Relaxed structures: amorphous SiO2/HfO2 with an oxide layer of 50% Ga and 50% P

Each slab has the added oxide between SiO2 below and HfO2 above. Learned potentials melted, quenched and relaxed it. DFT then relaxed only its middle, for up to 12 steps.

A slab (Ga4Hf24O112P4Si24), relaxed in r2SCAN:
168
Lattice="10.5 0 0 0 10.5 0 0 0 30" pbc="T T F"
O 7.487 4.775 5.437
O 4.785 4.361 5.546
O 6.222 2.207 5.709
O 2.153 3.563 5.906
O 9.976 4.324 5.871
O 9.567 6.902 5.902
Si 6.265 3.812 5.995
O 1.538 8.068 6.122
O 0.274 1.742 6.196
Si 8.825 5.439 6.2
O 9.984 9.557 6.291
O 6.051 10.086 6.269
O 8.296 1.01 6.363
Si 0.625 3.317 6.441
Si 3.409 4.463 6.429
O 2.889 5.972 6.451
O 4.306 8.141 6.526
Si 10.488 8.053 6.64
Si 6.728 1.001 6.693
Si 9.77 0.587 6.784
Si 2.859 7.511 6.891
Si 5.507 8.925 7.272
O 6.395 3.799 7.616
O 8.242 5.737 7.686
O 6.797 7.999 7.71
O 0.604 3.731 7.995
O 3.838 4.085 7.963
O 6.477 1.127 8.321
O 0.049 7.833 8.292
O 9.853 0.628 8.391
Si 7.15 6.618 8.504
O 2.609 7.785 8.475
Si 5.287 4.387 8.625
O 4.895 9.647 8.591
O 5.663 5.964 8.691
Si 1.26 8.18 9.311
Si 5.967 0.064 9.424
Si 0.895 3.448 9.571
Si 0.276 0.575 9.705
O 1.222 9.768 9.696
O 1.24 1.873 9.753
O 7.882 6.896 9.892
O 7.385 9.92 9.895
O 5.322 3.538 9.995
O 2.143 4.357 10.094
O 1.059 7.329 10.643
O 10.208 3.762 10.687
O 5.253 0.526 10.802
O 9.666 0.662 10.896
Si 8.387 10.2 11.146
Si 8.172 7.418 11.38
O 9.055 8.776 11.453
Si 5.252 3.605 11.607
Si 2.653 4.709 11.583
O 3.336 6.153 11.891
O 5.954 4.961 12.009
O 6.723 7.78 12.036
O 3.672 3.572 12.082
O 9.024 6.372 12.232
O 7.44 0.274 12.342
Si 5.912 0.807 12.271
Si 10.421 3.861 12.304
Ga 1.682 7.033 12.253
O 5.964 2.408 12.405
O 1.227 4.964 12.471
O 0.66 2.51 12.847
Hf 5.593 6.588 13.035
O 9.231 4.011 13.351
O 4.991 0.187 13.454
O 2.6 1.27 13.845
Ga 8.45 5.598 13.759
O 1.665 7.943 13.763
O 4.311 7.743 13.921
Si 1.141 1.833 14.201
O 6.842 6.014 14.427
Si 3.824 0.459 14.528
Si 2.982 8.097 14.703
O 0.19 0.693 14.807
O 9.697 6.176 15.065
O 3.181 9.639 15.211
O 1.413 2.95 15.527
O 4.274 1.391 15.77
O 7.617 9.909 15.896
O 8.445 1.801 16.043
O 2.878 7.17 16.016
O 4.378 4.056 16.051
O 10.255 8.418 16.205
P 9.937 6.935 16.348
Hf 9.637 10.433 16.261
Ga 0.536 4.249 16.68
Hf 3.087 2.506 16.832
O 6.815 3.636 16.754
O 0.646 6.114 16.976
P 8.184 2.821 17.078
O 9.285 3.884 17.181
P 5.369 4.147 17.175
O 6.421 8.114 17.153
P 7.032 9.484 17.227
O 8.798 6.759 17.354
O 0.027 0.695 17.787
O 5.437 5.535 17.763
Hf 2.692 7.124 17.942
O 6.004 10.469 17.895
O 2.667 0.914 17.954
O 1.805 3.884 17.982
O 8.297 9.567 18.183
O 4.753 3.18 18.252
Hf 7.114 6.571 18.387
O 7.977 2.213 18.488
O 1.752 8.781 18.485
O 4.229 8.069 18.674
Hf 3.814 10.002 18.867
Ga 6.571 1.125 19.448
O 7.707 4.962 19.389
Hf 1.047 0.978 19.468
O 1.83 6.373 19.642
O 4.754 1.018 19.802
O 10.441 2.606 19.839
O 7.122 7.651 19.95
Hf 1.469 4.219 20.088
O 2.524 2.391 20.172
Hf 8.618 3.526 20.248
Hf 8.507 9.003 20.214
O 9.961 7.656 20.341
Hf 4.49 2.963 20.434
Hf 1.259 8.205 20.401
O 6.598 2.743 20.503
O 2.649 10.085 20.486
O 10.352 10.232 20.602
O 3.386 4.69 20.717
O 7.127 10.432 20.687
O 10.157 4.884 20.765
O 1.453 3.772 22.342
O 4.955 3.769 22.34
O 8.45 3.771 22.339
O 1.457 9.022 22.346
O 4.95 9.021 22.34
O 8.452 9.02 22.343
O 4.951 1.049 22.539
O 8.452 1.047 22.536
O 1.452 1.05 22.538
O 1.453 6.3 22.536
O 4.953 6.298 22.534
O 8.453 6.299 22.537
Hf 3.203 5.186 22.823
Hf 6.702 5.186 22.823
Hf 10.202 5.187 22.824
Hf 3.201 10.435 22.828
Hf 6.7 10.436 22.824
Hf 10.202 10.437 22.827
Hf 1.452 2.523 23.927
Hf 4.952 2.523 23.927
Hf 8.451 2.524 23.924
Hf 1.454 7.771 23.928
Hf 4.953 7.772 23.924
Hf 8.453 7.772 23.927
O 6.702 1.377 24.349
O 3.203 3.818 24.298
O 6.702 3.82 24.301
O 10.199 3.819 24.298
O 3.204 6.625 24.349
O 6.703 6.627 24.349
O 3.206 9.067 24.304
O 6.7 9.069 24.299
O 10.201 9.068 24.302
O 3.2 1.376 24.353
O 10.201 1.378 24.351
O 10.204 6.627 24.351

A slab (Ga4Hf24O112P4Si24), relaxed in r2SCAN:
168
Lattice="10.5 0 0 0 10.5 0 0 0 30" pbc="T T F"
O 8.751 1.072 5.451
O 0.899 1.515 5.568
O 9.747 3.645 5.658
O 7.981 8.925 5.728
O 6.188 0.344 5.928
O 9.071 6.394 5.935
O 3.649 1.097 5.983
Si 9.928 2.061 6.038
Si 7.746 10.481 6.168
O 7.373 4.471 6.307
Si 8.949 4.845 6.44
Si 2.13 1.106 6.566
Si 8.864 7.868 6.61
O 10.311 8.581 6.689
Si 5.07 1.144 6.781
O 5.533 2.681 6.947
O 1.906 10.106 7.143
Si 6.373 3.944 7.458
O 9.815 1.931 7.667
O 2.064 2.247 7.699
O 8.029 0.079 7.774
O 5.334 5.141 7.799
Si 0.784 9.171 7.826
O 9.45 4.824 7.997
O 8.181 7.773 8.095
O 4.922 0.519 8.281
O 1.421 7.861 8.511
Si 9.256 0.728 8.606
O 7.304 3.575 8.751
O 10.433 10.126 8.838
O 3.167 4.187 8.948
Si 4.35 5.271 9.067
O 3.718 6.763 9.147
Si 2.384 2.801 9.163
Si 8.56 4.451 9.305
O 3.314 9.38 9.439
Si 2.689 7.909 9.503
Si 4.074 0.287 9.652
Si 8.214 7.407 9.686
O 3.196 1.608 9.883
O 7.995 5.829 9.887
O 8.705 1.239 10.014
O 1.233 3.175 10.198
O 9.641 7.882 10.316
O 5.104 4.866 10.434
O 9.39 3.75 10.489
O 6.996 7.993 10.583
O 0.409 5.721 10.828
O 1.942 7.687 10.894
Si 0.35 4.146 11.13
O 4.674 0.092 11.169
Si 0.395 7.283 11.151
Si 8.827 1.458 11.609
O 4.722 8.094 11.879
Si 6.292 7.622 12.024
O 7.332 0.756 12.118
O 10.273 1.017 12.08
Si 5.191 4.758 12.051
Si 4.123 9.538 12.279
O 6.179 6.035 12.399
O 8.407 2.798 12.507
O 5.874 3.32 12.485
O 2.548 9.472 12.601
O 0.777 4.025 12.682
O 0.267 7.851 12.667
O 3.738 4.703 12.763
Si 6.957 2.254 12.987
O 7.039 8.491 13.18
Si 1.301 8.829 13.441
Ga 0.625 1.255 13.681
O 4.812 9.946 13.726
Ga 6.748 10.208 13.74
O 2.263 2.069 13.867
Hf 2.305 3.951 13.996
O 0.592 10.014 14.205
O 6.703 1.465 14.374
O 1.948 7.742 14.571
O 4.734 7.037 14.73
O 9.886 2.087 14.834
O 6.366 5.096 15.12
Ga 4.789 8.799 15.197
O 3.854 4.817 15.525
P 5.021 5.764 15.54
O 0.939 3.848 15.702
O 6.429 9.399 15.771
P 10.157 3.062 15.971
P 2.107 8.102 16.078
O 8.963 4.07 16.158
O 3.296 9.063 16.207
O 0.821 8.835 16.469
Hf 7.678 5.482 16.646
O 8.676 7.109 16.601
O 2.245 6.856 16.929
O 5.55 6.307 16.954
O 10.113 2.243 17.292
Si 6.803 9.91 17.281
O 8.45 10.205 17.309
Hf 9.725 8.51 17.514
O 5.758 0.598 17.646
O 6.688 8.67 18.399
O 7.266 5.394 18.664
O 3.023 0.307 18.824
O 0.868 4.923 18.774
O 3.864 7.928 18.807
O 0.08 10.011 18.829
Hf 9.423 1.144 18.854
O 0.306 7.507 18.857
O 3.961 5.407 18.951
Hf 2.096 6.544 19.007
Hf 5.527 6.811 19.03
Ga 5.81 1.316 19.316
O 7.549 0.695 19.496
O 0.919 1.926 19.617
P 2.294 1.229 19.78
O 9.015 2.982 19.825
O 5.841 3.046 19.891
O 3.201 2.402 20.158
O 8.791 8.105 20.247
Hf 0.297 4.051 20.333
Hf 7.537 4.289 20.335
Hf 3.8 9.194 20.343
Hf 7.328 9.369 20.436
Hf 4.09 4.176 20.458
Hf 0.122 8.895 20.494
O 2.085 8.053 20.591
O 5.62 8.12 20.64
O 5.361 0.178 20.761
O 2.199 5.147 20.901
O 9.239 5.261 20.926
O 5.734 5.423 20.871
O 9.323 0.043 20.97
O 2.123 0.213 20.964
O 0.417 4.169 22.562
O 3.909 4.161 22.559
O 7.41 4.163 22.557
O 0.409 9.418 22.557
O 3.91 9.413 22.555
O 7.415 9.412 22.555
O 0.412 1.446 22.748
O 3.912 1.439 22.752
O 7.414 1.439 22.751
O 0.414 6.695 22.751
O 3.912 6.688 22.754
O 7.413 6.689 22.752
Hf 2.16 0.328 23.037
Hf 5.661 0.326 23.039
Hf 9.164 0.327 23.041
Hf 2.162 5.576 23.046
Hf 5.662 5.575 23.043
Hf 9.164 5.578 23.041
Hf 0.413 2.912 24.143
Hf 3.911 2.911 24.143
Hf 7.413 2.91 24.141
Hf 0.413 8.164 24.141
Hf 3.913 8.162 24.139
Hf 7.414 8.162 24.14
O 2.162 4.205 24.522
O 5.66 4.204 24.515
O 9.159 4.204 24.513
O 2.161 9.457 24.51
O 5.662 9.454 24.512
O 9.161 9.455 24.516
O 2.16 1.762 24.567
O 5.663 1.762 24.565
O 9.164 1.763 24.569
O 2.162 7.016 24.57
O 5.663 7.013 24.566
O 9.164 7.013 24.568

A slab (Ga4Hf24O112P4Si24), relaxed in r2SCAN:
168
Lattice="10.5 0 0 0 10.5 0 0 0 30" pbc="T T F"
O 8.5 3.417 5.153
O 6.526 1.433 5.672
Si 7.221 2.867 6.073
O 3.839 0.305 6.241
O 5.876 3.805 6.286
Si 9.366 3.855 6.543
Si 5.399 0.698 6.638
O 9.153 5.465 6.695
O 0.466 3.497 6.763
O 6.089 9.77 6.906
O 1.533 9.385 7.093
Si 2.679 0.043 7.389
O 8.234 2.994 7.425
O 3.312 3.668 7.386
O 7.688 7.738 7.483
O 1.906 1.447 7.621
Si 4.943 3.433 7.597
Si 1.785 3.06 7.688
O 5.182 1.82 7.828
Si 8.811 6.591 7.816
O 10.291 7.312 8.008
Si 6.584 8.789 8.073
Si 1.046 8.331 8.271
O 2.461 7.602 8.715
O 5.242 8.067 8.696
O 3.459 9.999 8.735
O 5.672 4.279 8.776
O 8.081 5.749 9.014
O 7.314 9.8 9.122
O 1.367 3.552 9.184
Si 3.756 8.474 9.267
O 0.505 9.265 9.485
Si 6.797 4.989 9.706
O 3.62 2.365 10.509
Si 2.061 2.861 10.535
O 7.536 3.814 10.495
Si 6.88 10.322 10.632
O 5.298 0.261 10.657
O 5.906 5.903 10.77
O 1.351 1.453 10.894
O 3.729 8.364 10.88
O 7.628 1.214 10.967
Si 0.021 9.029 10.976
O 9.541 7.793 11.098
Si 8.054 2.669 11.445
O 9.783 10.388 11.423
Si 4.554 1.435 11.492
O 9.672 2.582 11.451
O 1.884 3.92 11.729
Si 0.036 1.262 11.787
O 7.128 9.213 11.763
O 1.316 8.877 11.929
O 2.394 6.448 12.013
Si 2.658 8.036 12.045
O 5.651 2.383 12.189
Ga 8.237 7.893 12.302
Si 6.079 6.07 12.387
Si 1.472 5.245 12.535
O 10.417 5.589 12.531
O 7.707 6.115 12.504
O 3.75 0.741 12.775
O 7.909 3.321 13
O 5.613 7.465 13.135
O 5.343 4.973 13.295
O 0.373 1.102 13.351
Ga 9.104 4.745 13.441
O 3.23 8.428 13.515
Hf 6.062 3.277 13.926
O 1.956 4.967 14.123
O 8.558 8.128 14.178
Si 4.676 8.258 14.161
Si 4.18 0.622 14.342
O 10.372 3.58 14.324
O 5.263 9.777 14.501
O 8.589 0.432 14.655
Si 10.222 0.442 14.656
O 5.013 1.877 14.842
O 8.364 5.632 14.933
P 1.204 3.915 14.99
O 0.381 9.487 14.972
O 2.15 2.726 15.223
O 2.98 0.401 15.408
P 8.541 7.07 15.353
O 4.543 7.565 15.629
O 7.025 3.417 15.685
Hf 7.485 9.727 15.752
O 0.262 1.328 15.925
O 9.845 7.15 16.158
O 7.376 7.668 16.172
Si 1.888 1.23 16.334
O 0.874 4.526 16.375
Hf 0.598 8.645 16.713
O 6.583 0.488 16.963
O 2.442 7.682 16.981
O 9.067 9.713 17.028
P 3.979 7.62 17.094
Hf 7.259 2.402 17.243
Ga 0.284 3.121 17.397
O 1.652 10.284 17.352
O 1.833 2.127 17.744
O 4.437 6.284 17.688
O 9.094 2.648 17.757
O 4.568 8.798 17.865
O 6.288 3.51 18.659
O 0.105 8.842 18.85
O 7.171 8.871 18.953
Hf 8.78 10.099 18.977
O 0.478 4.104 19.09
O 3 4.586 19.168
Hf 5.006 4.996 19.182
Hf 5.506 10.141 19.327
Hf 1.589 0 19.397
O 7.327 1.027 19.379
O 3.571 0.236 19.551
O 10.209 0.958 19.627
P 1.657 4.888 19.763
O 1.354 6.355 19.903
O 5.918 6.396 20.037
O 8.908 6.663 20.521
Hf 0.038 2.647 20.61
Hf 6.806 2.669 20.579
Hf 7.206 7.703 20.611
Hf 0.022 7.786 20.609
O 1.815 1.571 20.813
O 5.361 1.292 20.86
O 8.72 3.397 20.99
O 5.326 3.99 21.01
O 5.577 9.137 20.988
O 1.542 9.236 20.999
O 8.897 9.232 20.954
O 1.576 4.153 21.117
Ga 3.586 1.393 21.177
O 0.044 2.699 22.694
O 3.541 2.692 22.696
O 7.038 2.695 22.698
O 0.042 7.949 22.695
O 3.543 7.943 22.687
O 7.042 7.947 22.691
O 0.041 5.226 22.892
O 3.542 5.217 22.883
O 7.044 5.222 22.886
O 0.044 10.475 22.881
O 3.544 10.47 22.889
O 7.045 10.474 22.884
Hf 1.789 4.107 23.178
Hf 5.292 4.103 23.177
Hf 8.793 4.109 23.179
Hf 1.793 9.357 23.173
Hf 5.294 9.357 23.173
Hf 8.794 9.358 23.174
Hf 0.044 1.442 24.276
Hf 3.543 1.44 24.28
Hf 7.044 1.44 24.279
Hf 0.043 6.696 24.28
Hf 3.544 6.691 24.27
Hf 7.044 6.693 24.274
O 8.795 2.734 24.649
O 1.795 7.986 24.646
O 5.292 7.985 24.645
O 8.792 7.988 24.647
O 1.792 0.292 24.702
O 5.296 0.294 24.701
O 8.794 0.292 24.702
O 1.789 2.734 24.652
O 5.288 2.736 24.656
O 1.795 5.545 24.703
O 5.293 5.544 24.697
O 8.791 5.546 24.708

A slab (Ga4Hf24O112P4Si24), relaxed in r2SCAN:
168
Lattice="10.5 0 0 0 10.5 0 0 0 29" pbc="T T F"
O 1.021 2.878 5.079
O 8.848 3.365 5.058
O 9.662 0.844 5.209
O 3.728 3.622 5.244
O 8.934 8.699 5.206
O 1.872 5.429 5.265
O 8.555 5.945 5.288
O 5.6 1.878 5.547
O 6.349 4.383 5.54
Si 10.038 2.383 5.598
Si 2.183 3.877 5.674
Si 7.954 4.515 5.805
O 3.03 7.819 5.893
Si 8.817 10.15 5.941
Si 5.149 3.364 5.992
Si 9.135 7.288 6.007
O 4.617 9.996 6.061
O 7.244 10.468 6.057
Si 1.817 6.752 6.22
O 0.26 7.228 6.185
Si 5.798 0.552 6.437
Si 4.233 8.568 6.727
O 5.679 7.827 6.922
O 10.024 2.492 7.226
O 2.139 3.711 7.295
O 8.171 4.303 7.42
O 8.223 7.359 7.366
O 9.385 9.998 7.442
O 4.959 3.397 7.62
O 2.187 6.271 7.732
O 5.723 0.973 8.019
Si 6.803 7.678 8.091
Si 9.48 3.697 8.168
O 3.749 8.803 8.241
O 1.15 9.013 8.239
O 0.044 4.913 8.271
Si 1.66 4.864 8.327
Si 10.202 9.527 8.723
Si 5.43 2.448 8.824
O 6.7 6.329 9.032
O 6.772 8.955 9.062
Si 2.465 8.845 9.207
O 10.451 0.465 9.492
O 9.149 2.869 9.545
O 6.153 3.744 9.628
O 9.296 8.656 9.735
O 2.111 4.483 9.829
O 4.537 1.89 10.028
Si 5.996 5.327 10.086
O 2.345 7.47 10.054
O 7.953 0.461 10.195
Si 9.346 1.383 10.235
Si 7.875 9.346 10.164
O 4.592 6.137 10.33
O 2.635 10.018 10.307
Si 3.448 6.979 11.143
Si 2.243 4.391 11.447
Si 4.403 2.084 11.629
O 6.585 5.191 11.608
O 7.489 8.595 11.557
O 9.708 1.475 11.774
O 3.209 3.152 11.844
Si 3.094 9.88 11.879
O 2.769 5.814 12.036
O 3.803 8.364 11.957
O 4.16 0.593 12.198
O 0.836 4.114 12.206
O 5.719 2.726 12.373
Si 6.616 4.014 12.729
O 1.847 10.11 12.844
O 8.228 3.76 12.91
P 7.8 8.184 13.022
Ga 9.15 2.215 13.274
O 9.143 7.482 13.251
O 6.794 7.213 13.546
O 7.708 9.587 13.722
Si 0.753 3.911 13.823
O 0.399 2.307 14.082
O 6.447 4.706 14.21
Ga 1.159 0.399 14.303
Hf 8.355 5.74 14.251
O 2.219 4.324 14.363
O 8.142 1.352 14.539
O 10.105 4.813 14.475
O 9.984 10.143 14.505
P 8.531 10.396 14.837
O 4.264 4.272 15.675
O 5.112 7.06 15.701
P 2.77 4.43 15.824
O 2.045 10.466 15.775
Ga 5.788 5.319 15.906
O 7.827 6.034 16.065
O 8.072 9.901 16.16
O 2.314 5.777 16.399
O 4.579 9.474 16.381
O 2.124 3.256 16.557
P 5.134 8.136 16.758
Hf 2.657 9.994 17.508
O 6.467 8.16 17.567
O 6.07 5.081 17.707
O 4.165 7.704 17.95
O 3.961 1.106 18.046
O 1.602 8.249 18.071
O 1.466 0.938 18.202
O 6.72 1.147 18.16
O 9.18 1.096 18.162
O 8.671 4.35 18.244
O 8.978 8.024 18.177
Hf 7.78 6.269 18.25
Hf 7.92 9.942 18.28
O 3.469 4.547 18.422
Hf 2.537 6.42 18.352
Hf 2.626 2.619 18.455
Ga 7.863 2.579 18.665
O 0.88 6.08 19.354
Hf 5.231 1.051 19.601
O 0.982 3.011 19.552
Hf 5.127 4.655 19.58
Hf 10.473 8.131 19.591
Hf 0.023 0.973 19.666
O 6.285 3.026 19.662
Hf 10.099 4.492 19.713
O 6.345 6.413 19.746
O 6.413 9.728 19.694
Hf 5.183 8.152 19.783
O 0.966 9.752 20.041
O 3.9 9.761 20.039
O 9.018 9.817 20.039
O 3.821 2.691 20.136
O 8.975 6.249 20.076
O 3.721 6.449 20.108
O 9.014 2.713 20.185
O 4.927 1.047 21.776
O 10.174 1.044 21.757
O 4.925 4.546 21.776
O 10.174 4.539 21.761
O 4.927 8.041 21.775
O 10.175 8.045 21.759
O 2.399 1.043 21.964
O 7.645 1.04 21.96
O 2.4 4.54 21.966
O 7.645 4.542 21.954
O 2.401 8.045 21.965
O 7.646 8.04 21.951
Hf 8.763 2.792 22.239
Hf 8.765 6.291 22.239
Hf 8.763 9.791 22.238
Hf 3.517 2.791 22.262
Hf 3.517 6.293 22.259
Hf 3.515 9.794 22.258
Hf 0.922 1.041 23.347
Hf 0.926 4.538 23.349
Hf 0.926 8.042 23.346
Hf 6.181 1.039 23.358
Hf 6.182 4.541 23.355
Hf 6.183 8.038 23.354
O 4.887 2.795 23.735
O 10.132 2.79 23.714
O 4.886 6.293 23.735
O 10.133 6.292 23.713
O 4.886 9.794 23.73
O 10.13 9.797 23.712
O 2.074 2.788 23.783
O 7.33 2.792 23.772
O 2.072 6.291 23.776
O 7.331 6.291 23.77
O 2.071 9.791 23.779
O 7.329 9.785 23.772

A slab (Ga4Hf24O112P4Si24), relaxed in r2SCAN:
168
Lattice="10.5 0 0 0 10.5 0 0 0 30" pbc="T T F"
O 0.058 4.29 5.382
O 0.013 8.662 5.374
O 9.067 2.102 5.49
O 8.322 10.027 5.453
O 1.52 6.485 5.625
O 8.272 7.332 5.648
O 2.605 4.09 5.747
O 2.578 8.879 5.714
O 6.614 1.457 5.771
O 8.034 4.657 5.844
Si 9.034 8.709 6.023
Si 8.101 0.973 6.126
Si 9.26 3.594 6.051
Si 1.323 4.971 6.122
Si 1.286 8.006 6.102
O 4.821 10.1 6.137
O 4.25 2.17 6.231
O 4.728 7.453 6.268
Si 5.319 1.043 6.627
O 4.949 4.838 6.569
Si 3.943 8.838 6.564
Si 3.852 3.66 6.659
Si 8.076 6.075 6.651
Si 5.199 6.271 7.274
O 6.773 6.34 7.535
O 9.126 8.83 7.648
O 8.233 0.871 7.749
O 9.481 3.463 7.668
O 1.112 4.947 7.75
O 9.29 6.03 7.733
O 1.049 8.034 7.715
O 3.565 8.89 8.143
O 5.707 0.946 8.217
O 3.523 3.583 8.219
Si 10.117 4.784 8.372
O 4.507 6.543 8.721
Si 10.39 8.672 8.65
Si 7.152 0.854 8.968
O 1.491 1.993 8.996
O 0.233 10.176 9.068
Si 3.823 7.939 9.402
Si 2.862 2.793 9.451
O 7.548 2.108 9.922
O 10.078 4.657 9.944
O 10.142 7.724 9.913
Si 0.781 0.875 9.955
O 3.875 1.62 10.044
O 7.268 10.042 9.962
O 4.293 9.303 10.325
O 2.672 7.35 10.35
O 2.551 3.883 10.586
Si 3.575 0.205 10.777
O 10.077 1.544 10.789
O 1.95 0.189 10.899
Si 8.559 2.001 11.206
Si 9.74 4.66 11.531
Si 9.903 7.639 11.518
Si 7.564 9.805 11.582
O 8.646 3.492 11.839
O 8.824 8.808 11.842
O 9.279 6.178 11.882
Si 2.439 7.296 11.972
O 7.95 0.801 12.135
Si 2.187 4.25 12.13
O 0.889 7.773 12.215
O 4.207 0.313 12.332
O 0.58 4.276 12.319
O 6.242 9.164 12.292
O 2.687 5.772 12.447
O 3.59 8.223 12.673
Si 4.772 9.312 12.977
O 2.801 3.142 13.077
Ga 3.637 1.7 13.664
O 2.479 0.404 14.255
O 5.227 2.276 14.312
O 4.908 9.475 14.555
O 5.131 4.815 15.053
O 8.423 8.399 15.174
O 0.673 9.546 15.322
P 1.704 0.155 15.548
P 5.252 3.326 15.464
O 0.023 6.591 15.749
O 1.064 1.459 15.982
O 6.51 3.096 16.286
O 3.924 3.167 16.267
O 3.696 7.232 16.273
O 1.726 4.811 16.364
Ga 10.256 8.332 16.376
P 7.641 8.622 16.434
Hf 4.518 8.935 16.429
O 9.967 4.109 16.508
O 6.875 9.965 16.544
Hf 3.744 5.266 16.624
P 0.294 5.374 16.639
O 2.721 10.134 16.646
O 6.534 7.56 16.837
O 8.747 8.575 17.521
Hf 0.744 2.713 17.605
O 5.26 5.014 18.033
O 0.2 5.891 18.108
O 0.595 8.609 18.128
Ga 6.536 3.479 18.177
O 5.262 1.798 18.288
O 5.105 9.467 18.262
O 0.008 1.061 18.402
O 2.432 1.972 18.395
Hf 6.654 0.358 18.503
O 7.765 2.095 18.537
O 7.754 4.903 18.53
O 2.901 5.578 18.492
Ga 6.742 6.454 18.471
Hf 1.688 10.365 18.877
O 2.907 8.642 19.104
Hf 1.698 7.033 19.165
O 10.326 3.507 19.261
O 8.381 10.304 19.436
O 8.183 7.11 19.546
Hf 3.942 2.082 19.745
O 5.388 6.985 19.719
Hf 9.192 1.867 19.907
Hf 9.414 8.66 19.871
Hf 4.248 5.21 20.039
Hf 9.215 5.231 20.032
O 5.524 3.512 20.186
Hf 4.668 8.83 20.186
O 2.98 0.479 20.391
O 5.887 10.487 20.405
O 0.165 6.989 20.469
O 0.608 9.847 20.455
O 2.913 3.628 20.587
O 8.218 3.584 20.824
O 2.772 6.465 20.859
O 8.406 1.087 21.585
O 0.435 1.692 21.606
O 0.232 4.806 21.778
O 3.441 9.049 21.77
O 8.485 5.915 21.883
O 8.657 8.745 21.939
O 5.068 5.129 21.999
O 5.973 8.503 22.08
Hf 1.576 3.298 22.245
Hf 6.56 3.61 22.266
Hf 7.002 10.349 22.348
Hf 1.861 10.452 22.28
O 5.865 1.688 22.421
Hf 1.468 6.559 22.502
O 1.01 8.528 22.617
O 2.889 1.848 22.772
Hf 7.139 7.032 23.028
Hf 9.559 1.534 23.191
O 8.193 3.029 23.312
O 2.504 4.754 23.251
Hf 9.348 4.842 23.408
Hf 4.348 8.669 23.483
Hf 9.732 8.812 23.649
O 7.07 5.105 23.714
O 3.051 7.082 23.709
O 0.38 0.084 23.801
O 0.156 3.222 23.833
Hf 4.358 5.342 23.814
Hf 4.475 1.439 23.854
O 10.431 6.502 23.894
O 8.382 10.49 23.856
O 3.153 10.231 24.013
O 5.666 10.25 23.974
O 5.436 7.055 24.247
O 4.805 3.389 24.328
O 8.198 7.79 24.421
